Relaxed crystal structures

RbGeBr3 (P213), relaxed in r2SCAN+rVV10:
{"group": "P2_13", "cell": {"a": 9.146}, "sites": [["Rb", "4a", 0.0646, 0.0646, 0.0646], ["Ge", "4a", 0.3985, 0.3985, 0.3985], ["Br", "12b", 0.2903, 0.5821, 0.5726]]}

RbGeBr3 (Ama2), relaxed in r2SCAN+rVV10:
{"group": "Ama2", "cell": {"a": 7.373, "b": 15.603, "c": 6.034}, "sites": [["Rb", "4b", 0.25, 0.8513, 0.51], ["Ge", "4b", 0.25, 0.0589, 0.0571], ["Br", "4b", 0.25, 0.0712, 0.4724], ["Br", "8c", -0.0026, 0.1626, 0.0072]]}

CsGeBr3 (Ama2), relaxed in r2SCAN+rVV10:
{"group": "Ama2", "cell": {"a": 7.494, "b": 16.022, "c": 6.27}, "sites": [["Cs", "4b", 0.25, 0.8551, 0.51], ["Ge", "4b", 0.25, 0.0611, 0.0716], ["Br", "4b", 0.25, 0.0811, 0.4689], ["Br", "8c", 0.0012, 0.16, 0.007]]}

CsGeBr3 (Pmn21), relaxed in r2SCAN+rVV10:
{"group": "Pmn2_1", "cell": {"a": 7.435, "b": 15.932, "c": 6.294}, "sites": [["Cs", "2a", 0, 0.1003, 0], ["Cs", "2a", 0, 0.6071, 0.3499], ["Ge", "2a", 0, 0.3115, 0.2821], ["Ge", "2a", 0, 0.8043, 0.9456], ["Br", "2a", 0, 0.3284, 0.8855], ["Br", "2a", 0, 0.8205, 0.5515], ["Br", "4b", 0.2497, 0.4102, 0.3495], ["Br", "4b", 0.2497, 0.905, 0.0048]]}

CsSiBr3 (Pmn21), relaxed in r2SCAN+rVV10:
{"group": "Pmn2_1", "cell": {"a": 7.333, "b": 16.066, "c": 6.255}, "sites": [["Cs", "2a", 0, 0.1089, 0], ["Cs", "2a", 0, 0.6161, 0.306], ["Si", "2a", 0, 0.3217, 0.2437], ["Si", "2a", 0, 0.8143, 0.9445], ["Br", "2a", 0, 0.3321, 0.858], ["Br", "2a", 0, 0.8229, 0.5616], ["Br", "4b", 0.2436, 0.416, 0.3057], ["Br", "4b", 0.2431, 0.9104, 0.0014]]}

LiPbBr3 (R-3), relaxed in r2SCAN+rVV10:
{"group": "R-3", "cell": {"a": 7.221, "c": 19.658}, "sites": [["Li", "6c", 0, 0, 0.1554], ["Pb", "6c", 0, 0, 0.3506], ["Br", "18f", 0.3214, 0.0248, 0.2441]]}

LiPbBr3 (Cmcm), relaxed in r2SCAN+rVV10:
{"group": "Cmcm", "cell": {"a": 4.12, "b": 13.017, "c": 9.685}, "sites": [["Pb", "4c", 0, 0.2587, 0.25], ["Li", "4a", 0, 0, 0], ["Br", "4c", 0, 0.9279, 0.25], ["Br", "8f", 0, 0.6391, 0.4421]]}

LiPbBr3 (R3c), relaxed in r2SCAN:
{"group": "R3c", "cell": {"a": 7.317, "c": 19.239}, "sites": [["Li", "6a", 0, 0, 0.3], ["Pb", "6a", 0, 0, -0.0009], ["Br", "18b", 0.0071, 0.3944, 0.0609]]}
